Relaxed surfaces of CaNiIn3 (Pnma)

Miller indices refer to the conventional cell with roughly a = 8.9 Å, b = 4.4 Å, c = 11.7 Å. A slab's termination, or an adsorbate's site, needn't be the most stable one. Unless it was free, the lattice is the bulk crystal's, which may come from another functional.

A (101) slab (8 Ca, 24 In and 8 Ni atoms), relaxed in r2SCAN:
40
Lattice="4.3398 0 0 0 14.5734 0 0 0 28.0768" pbc="T T F"
In 1.085 6.144 7.537
In 1.085 13.808 7.691
Ca 1.085 2.892 8.344
Ca 1.085 10.175 8.388
Ni 3.255 5.246 8.825
In 3.255 7.791 9.117
In 3.255 0.677 9.549
In 3.255 12.321 9.459
In 1.085 5.597 10.439
Ni 1.085 13.823 10.422
Ni 3.255 9.926 10.588
In 3.255 3.499 10.749
In 1.085 11.41 11.425
In 1.085 8.449 11.451
In 1.085 1.335 11.876
Ni 1.085 3.88 12.419
Ca 3.255 6.245 12.749
Ca 3.255 13.533 12.677
In 3.255 9.757 13.239
In 3.255 2.77 13.616
In 1.085 11.803 14.46
In 1.085 4.816 14.838
Ca 1.085 8.328 15.328
Ca 1.085 1.04 15.4
Ni 3.255 10.693 15.658
In 3.255 13.238 16.2
In 3.255 6.125 16.626
In 3.255 3.164 16.652
In 1.085 11.075 17.328
Ni 1.085 4.647 17.488
In 3.255 8.976 17.638
Ni 3.255 0.75 17.655
In 1.085 13.897 18.528
In 1.085 2.252 18.618
In 1.085 6.782 18.96
Ni 1.085 9.327 19.252
Ca 3.255 4.398 19.689
Ca 3.255 11.682 19.733
In 3.255 0.765 20.385
In 3.255 8.429 20.54

A (101) slab (8 Ca, 24 In and 8 Ni atoms), relaxed in r2SCAN:
40
Lattice="4.3398 0 0 0 14.5734 0 0 0 30.4582" pbc="T T F"
In 3.255 4.698 7.727
In 1.085 6.615 8.7
Ca 1.085 2.936 9.542
Ca 1.085 10.117 9.679
Ni 3.255 5.322 10.21
In 3.255 7.843 10.507
In 3.255 0.626 10.604
In 3.255 12.351 10.615
Ni 1.085 13.802 11.415
In 1.085 5.637 11.597
Ni 3.255 10.01 11.895
In 3.255 3.458 11.952
In 1.085 11.481 12.636
In 1.085 8.506 12.799
In 1.085 1.315 12.903
Ni 1.085 3.826 13.533
Ca 3.255 13.586 13.852
Ca 3.255 6.219 13.953
In 3.255 9.89 14.509
In 3.255 2.631 14.774
In 1.085 11.943 15.685
In 1.085 4.684 15.949
Ca 1.085 8.354 16.505
Ca 1.085 0.987 16.606
Ni 3.255 10.747 16.925
In 3.255 13.258 17.555
In 3.255 6.068 17.659
In 3.255 3.092 17.822
In 1.085 11.115 18.506
Ni 1.085 4.564 18.563
In 3.255 8.937 18.861
Ni 3.255 0.771 19.044
In 1.085 2.222 19.843
In 1.085 13.948 19.854
In 1.085 6.73 19.952
Ni 1.085 9.252 20.248
Ca 3.255 4.456 20.779
Ca 3.255 11.638 20.917
In 3.255 7.958 21.758
In 1.085 9.876 22.732

A (212) slab (16 Ca, 48 In and 16 Ni atoms), relaxed in r2SCAN:
80
Lattice="12.3935 0 0 6.0787 13.1341 0 0 0 24.9338" pbc="T T F"
In 8.66 8.115 7.51
In 4.455 5.148 7.9
Ni 6.267 7.097 7.945
Ni 12.214 0.797 8.031
Ca 2.533 2.385 8.031
In 7.75 5.097 7.965
Ca 11.737 8.999 8.055
In 9.628 1.196 8.226
In 11.855 3.314 8.23
In 13.88 11.561 8.164
In 17.006 11.675 8.312
In 13.789 5.801 8.398
In 10.797 12.243 8.496
In 7.761 12.305 8.47
In 10.695 5.962 8.626
Ca 6.525 2.003 8.745
Ca 15.771 8.472 8.688
In 6.464 9.419 9.031
Ni 9.108 10.219 9.083
Ni 9.341 3.587 9.229
Ni 15.225 12.458 10.313
In 5.621 6.624 10.351
Ni 3.066 5.808 10.461
Ca 11.986 0.956 10.737
In 4.507 3.637 10.691
In 13.817 3.697 10.793
Ca 8.733 7.539 10.813
In 10.836 10.116 10.969
In 13.933 10.163 11.001
In 12.654 12.814 11.005
In 8.835 1.777 11.193
In 7.566 4.44 11.197
In 10.741 4.415 11.247
In 7.724 10.928 11.309
Ca 12.721 7.067 11.383
In 17.014 10.965 11.389
Ca 3.498 0.563 11.454
Ni 5.996 8.831 11.782
Ni 6.235 2.139 11.932
In 15.811 7.957 11.908
In 2.661 5.177 13.026
Ni 12.237 10.995 13.002
Ni 12.476 4.303 13.152
In 1.458 2.169 13.545
Ca 14.974 12.572 13.48
In 10.748 2.206 13.625
Ca 5.751 6.067 13.55
In 7.731 8.719 13.687
In 10.906 8.694 13.737
In 9.637 11.357 13.741
In 5.818 0.32 13.929
In 4.54 2.971 13.933
In 7.636 3.019 13.965
Ca 9.739 5.595 14.12
In 4.655 9.437 14.14
In 13.965 9.497 14.243
Ca 6.487 12.178 14.197
Ni 15.406 7.326 14.473
Ni 3.247 0.676 14.621
In 12.851 6.511 14.583
Ni 9.131 9.547 15.704
Ni 9.365 2.915 15.851
In 12.009 3.715 15.903
Ca 2.701 4.662 16.246
Ca 11.947 11.131 16.189
In 7.777 7.172 16.307
In 7.675 0.891 16.437
In 10.711 0.829 16.464
In 4.683 7.333 16.536
In 1.467 1.459 16.622
In 6.617 9.82 16.704
In 8.844 11.938 16.707
In 4.592 1.573 16.77
Ca 6.735 4.135 16.879
Ca 15.939 10.749 16.903
Ni 6.258 12.337 16.903
Ni 12.206 6.037 16.989
In 10.722 8.037 16.969
In 14.017 7.986 17.034
In 9.812 5.019 17.424

A (102) slab (12 Ca, 36 In and 12 Ni atoms), relaxed in r2SCAN:
60
Lattice="4.3398 0 0 0 21.1465 0 0 0 28.8992" pbc="T T F"
In 3.255 2.323 7.614
In 3.255 20.487 7.698
Ca 1.085 15.177 8.302
In 3.255 8.934 8.355
In 3.255 17.667 8.419
Ca 3.255 5.383 8.56
In 1.085 11.185 8.605
Ni 1.085 19.292 8.786
Ni 1.085 3.22 9.042
In 1.085 0.659 9.445
In 3.255 13.205 9.778
Ni 3.255 10.703 10.271
Ni 3.255 15.743 10.329
In 3.255 2.446 10.637
Ca 1.085 8.292 10.627
In 1.085 17.417 10.617
In 1.085 4.812 11.012
Ca 3.255 19.828 11.09
In 1.085 11.554 11.58
In 1.085 14.633 11.719
In 3.255 6.547 12.372
In 3.255 9.629 12.627
In 3.255 16.455 12.885
Ca 1.085 1.435 12.985
In 1.085 18.786 13.333
In 3.255 3.786 13.384
Ni 1.085 5.408 13.552
Ca 3.255 12.856 13.597
Ni 1.085 10.461 14.01
In 1.085 7.88 14.307
In 3.255 20.669 14.592
Ni 3.255 18.087 14.89
Ni 3.255 1.994 15.347
Ca 1.085 15.692 15.303
In 1.085 3.616 15.515
In 3.255 9.762 15.566
Ca 3.255 5.967 15.914
In 1.085 12.093 16.014
In 1.085 18.919 16.272
In 1.085 0.855 16.527
In 3.255 13.915 17.18
In 3.255 16.994 17.319
Ca 1.085 8.72 17.809
In 3.255 2.59 17.887
In 1.085 4.956 18.262
In 3.255 11.132 18.282
Ca 3.255 20.257 18.272
Ni 1.085 12.806 18.571
Ni 1.085 17.846 18.629
In 1.085 15.343 19.122
In 3.255 6.743 19.454
Ni 3.255 4.182 19.857
Ni 3.255 9.256 20.113
Ca 1.085 2.019 20.34
In 3.255 17.363 20.294
In 1.085 10.882 20.48
In 1.085 19.615 20.544
Ca 3.255 13.371 20.597
In 1.085 8.061 21.201
In 1.085 5.079 21.285

A (001) slab (4 Ca, 12 In and 4 Ni atoms), relaxed in r2SCAN:
20
Lattice="4.3398 0 0 0 8.8467 0 0 0 26.6017" pbc="T T F"
Ca 3.255 2.35 7.846
In 3.255 8.158 8.466
Ni 1.085 0.881 9.178
In 3.255 5.521 9.789
In 1.085 3.303 9.999
In 1.085 7.68 10.751
In 3.255 1.054 10.987
Ni 1.085 5.283 11.629
In 3.255 3.876 12.334
Ca 3.255 7.136 13.177
Ca 1.085 1.71 13.424
In 1.085 4.971 14.268
Ni 3.255 3.564 14.973
In 1.085 7.793 15.614
In 3.255 1.167 15.851
In 3.255 5.543 16.603
In 1.085 3.326 16.812
Ni 3.255 7.966 17.423
In 1.085 0.689 18.136
Ca 1.085 6.497 18.756

A (010) slab (12 Ca, 36 In and 12 Ni atoms), relaxed in r2SCAN:
60
Lattice="8.8467 0 0 0 11.581 0 0 0 25.8696" pbc="T T F"
In 1.161 2.603 7.306
In 5.585 3.187 7.306
In 8.224 6.645 7.255
In 3.801 10.726 7.255
Ca 2.635 5.873 7.536
In 5.52 8.282 7.486
In 1.097 9.09 7.486
Ca 7.058 11.499 7.536
Ni 3.531 1.698 7.689
Ni 7.954 4.092 7.689
Ca 1.702 0.06 9.625
Ca 6.125 5.73 9.625
In 3.349 8.301 9.59
In 7.772 9.071 9.59
In 4.951 0.931 9.726
In 7.686 2.386 9.674
In 3.263 3.404 9.674
In 0.527 4.859 9.726
Ni 0.944 7.432 9.74
Ni 5.367 9.94 9.74
In 1.037 2.471 11.812
In 5.461 3.32 11.812
Ca 2.762 5.872 11.847
In 5.596 8.209 11.82
In 1.173 9.162 11.82
Ca 7.185 11.5 11.847
Ni 3.459 1.672 11.884
Ni 7.883 4.118 11.884
In 8.307 6.732 11.861
In 3.884 10.639 11.861
Ca 1.661 0.081 14.023
In 4.963 0.942 14.009
In 0.54 4.849 14.009
Ca 6.085 5.709 14.023
Ni 0.964 7.463 13.986
Ni 5.387 9.909 13.986
In 7.674 2.419 14.05
In 3.251 3.372 14.05
In 3.386 8.261 14.057
In 7.809 9.11 14.057
Ni 3.48 1.641 16.13
Ni 7.903 4.149 16.13
In 8.319 6.722 16.144
In 3.896 10.65 16.144
Ca 2.721 5.851 16.244
In 5.584 8.177 16.195
In 1.16 9.195 16.195
Ca 7.145 11.521 16.244
In 1.074 2.51 16.28
In 5.498 3.28 16.28
Ni 0.893 7.489 18.181
Ni 5.316 9.883 18.181
Ca 1.788 0.082 18.333
Ca 6.212 5.708 18.333
In 7.75 2.491 18.383
In 3.327 3.299 18.383
In 5.046 0.855 18.614
In 0.622 4.936 18.614
In 3.262 8.394 18.564
In 7.685 8.978 18.564

A (210) slab (16 Ca, 48 In and 16 Ni atoms), relaxed in r2SCAN:
80
Lattice="11.581 0 0 0 12.3935 0 0 0 27.6174" pbc="T T F"
In 3.054 1.744 7.692
In 3.573 4.912 7.717
In 2.736 7.941 7.692
In 2.217 11.109 7.717
In 0.937 3.747 8.51
In 4.854 9.943 8.51
Ca 11.456 0.673 8.823
Ca 5.915 6.87 8.823
Ni 4.111 0.019 9.296
Ni 1.68 6.216 9.296
Ni 10.147 3.391 9.41
In 10.668 5.935 9.429
Ni 7.224 9.588 9.41
In 6.703 12.132 9.429
Ca 5.651 2.817 9.565
Ca 0.139 9.014 9.565
In 8.885 1.567 10.562
In 8.195 4.69 10.599
In 8.486 7.763 10.562
In 9.177 10.887 10.599
In 2.376 1.653 10.746
In 3.249 4.71 10.73
In 3.414 7.85 10.746
In 2.542 10.906 10.73
In 4.864 0.416 11.841
Ca 11.473 3.508 11.807
In 0.926 6.613 11.841
Ca 5.898 9.704 11.807
Ni 7.464 0.131 12.175
Ni 9.908 6.328 12.175
Ni 4.122 2.981 12.421
Ni 1.669 9.178 12.421
In 6.729 2.68 12.648
Ca 5.734 5.766 12.639
In 10.642 8.877 12.648
Ca 0.056 11.963 12.639
In 2.535 1.497 13.825
In 9.183 1.457 13.825
In 2.398 4.622 13.793
In 9.046 4.581 13.792
In 3.256 7.694 13.825
In 8.188 7.654 13.825
In 3.393 10.818 13.793
In 8.325 10.778 13.792
Ca 5.847 0.313 14.978
In 4.851 3.399 14.97
Ca 11.525 6.509 14.978
In 0.939 9.595 14.97
Ni 7.459 3.098 15.197
Ni 9.912 9.295 15.197
Ni 4.117 5.947 15.443
Ni 1.673 12.144 15.443
Ca 0.108 2.571 15.811
In 6.717 5.663 15.777
Ca 5.683 8.768 15.811
In 10.655 11.86 15.777
In 8.332 1.369 16.888
In 9.205 4.426 16.872
In 9.039 7.566 16.888
In 8.167 10.623 16.872
In 3.386 1.389 17.018
In 2.404 7.585 17.018
In 2.696 4.512 17.056
In 3.095 10.709 17.056
Ca 5.93 3.262 18.052
Ca 11.442 9.459 18.052
In 0.913 0.144 18.189
Ni 1.434 2.688 18.207
In 4.878 6.341 18.189
Ni 4.357 8.884 18.207
Ni 7.47 6.06 18.322
Ni 9.901 12.256 18.322
Ca 0.125 5.406 18.795
Ca 5.666 11.602 18.795
In 10.644 2.332 19.108
In 6.727 8.529 19.108
In 8.008 1.166 19.9
In 8.527 4.335 19.925
In 9.364 7.363 19.9
In 8.845 10.531 19.925

A (112) slab (16 Ca, 48 In and 16 Ni atoms), relaxed in r2SCAN with the first 30 atoms held:
80
Lattice="9.8538 0 0 3.8227 13.9586 0 0 0 27.8987" pbc="T T F"
In 2.47 2.046 11.652
In 9.397 0.741 11.956
In 5.766 12.783 12.086
In 9.673 5.56 12.449
In 11.058 8.547 12.364
Ca 12.666 11.455 12.359
In 7.826 3.141 12.643
In 6.442 0.154 12.727
Ca 8.656 11.204 12.732
In 5.702 9.876 13.005
In 8.102 7.96 13.135
In 5.175 6.654 13.439
Ni 3.415 8.558 13.68
Ni 7.386 5.431 13.924
Ca 4.872 3.388 13.975
In 3.514 0.364 14.051
Ca 0.862 3.137 14.349
In 2.22 6.161 14.273
Ni 8.202 1.094 14.401
Ni 6.142 11.926 14.644
In 4.382 13.83 14.885
In 11.308 12.524 15.189
In 3.855 10.608 15.319
In 9.146 6.372 15.597
Ca 10.754 9.28 15.592
In 7.762 3.384 15.681
In 5.915 0.966 15.875
Ca 6.745 9.029 15.965
In 8.353 11.937 15.96
In 3.79 7.701 16.238
In 7.207 4.632 7.595
Ca 8.503 7.757 7.723
Ca 4.572 7.322 7.927
In 5.938 10.255 7.853
In 4.313 4.058 8.073
Ni 2.226 5.394 8.384
Ni 6.136 2.409 8.495
In 3.934 0.975 8.696
In 1.566 2.873 8.794
In 11.522 7.793 9.089
In 3.113 10.652 9.052
Ca 4.738 13.575 9.171
In 8.492 2.262 9.304
In 9.685 5.28 9.396
Ca 10.544 13.438 9.51
In 7.599 12.01 9.601
In 10.048 10.187 9.914
In 7.033 8.802 10.297
Ni 5.329 10.768 10.511
Ni 9.294 7.635 10.678
Ca 6.769 5.54 10.806
In 5.371 2.527 10.907
In 4.065 8.382 11.02
Ca 2.801 5.306 11.081
Ni 10.086 3.261 11.199
Ni 4.214 0.069 11.404
In 6.229 5.782 16.408
In 3.274 4.519 16.713
Ni 11.363 6.431 16.88
Ni 5.511 3.274 17.11
Ca 2.923 1.21 17.189
In 10.22 3.997 17.404
In 5.368 12.141 17.398
Ca 8.827 0.931 17.634
Ni 10.132 12.858 17.624
Ni 4.228 9.739 17.849
In 12.265 11.56 18.196
In 9.364 10.337 18.393
In 11.9 8.501 18.686
Ca 8.922 7.041 18.821
In 5.859 1.131 18.933
In 7.142 4.135 19.004
Ca 4.885 6.906 19.14
In 6.481 9.837 19.167
In 7.775 12.689 19.239
In 4.169 3.638 19.526
In 1.886 5.623 19.655
Ni 3.462 1.172 19.838
Ni 9.513 4.329 19.782
In 1.29 2.433 20.056

A (103) slab (12 Ca, 36 In and 12 Ni atoms), relaxed in r2SCAN with the first 24 atoms held:
60
Lattice="4.3398 0 0 0 28.9567 0 0 0 25.735" pbc="T T F"
In 3.255 8.227 11.048
In 1.085 10.605 11.089
In 3.255 22.983 11.108
In 1.085 25.362 11.149
In 3.255 1.481 11.77
In 3.255 12.669 11.928
In 3.255 27.38 12.091
Ca 3.255 4.811 12.187
Ni 3.255 15.224 12.231
In 1.085 16.869 12.167
Ca 3.255 19.289 12.188
Ni 3.255 10.186 12.715
Ni 1.085 2.554 13.02
Ca 1.085 7.929 13.548
Ca 1.085 22.407 13.547
Ni 1.085 26.473 13.504
In 1.085 14.317 13.644
In 3.255 24.827 13.568
In 1.085 0.071 13.807
In 1.085 11.259 13.965
In 3.255 2.135 14.646
In 3.255 16.335 14.586
In 1.085 18.713 14.627
In 1.085 4.513 14.687
In 1.085 1.951 7.747
In 1.085 7.923 7.699
In 3.255 28.842 7.819
In 3.255 22.344 8.171
In 3.255 4.672 8.334
Ca 3.255 10.262 8.641
Ca 3.255 25.503 8.632
Ni 3.255 7.137 8.772
In 3.255 19.416 8.788
Ni 3.255 2.232 9.13
Ni 1.085 23.466 9.439
In 3.255 16.746 9.942
Ni 1.085 18.408 10.039
Ca 1.085 14.327 10.145
Ca 1.085 28.667 10.147
In 1.085 6.318 10.225
In 1.085 21.003 10.261
In 1.085 3.234 10.429
In 3.255 9.506 15.306
In 3.255 6.422 15.51
In 3.255 20.693 15.474
Ca 3.255 13.029 15.588
Ca 3.255 27.369 15.59
Ni 3.255 23.289 15.696
In 1.085 24.95 15.793
Ni 3.255 18.231 16.296
Ni 1.085 10.508 16.605
In 1.085 22.281 16.947
Ni 1.085 5.603 16.963
Ca 1.085 2.478 17.094
Ca 1.085 16.194 17.103
In 1.085 8.068 17.4
In 1.085 19.352 17.564
In 1.085 12.854 17.916
In 3.255 4.817 18.036
In 3.255 10.789 17.988
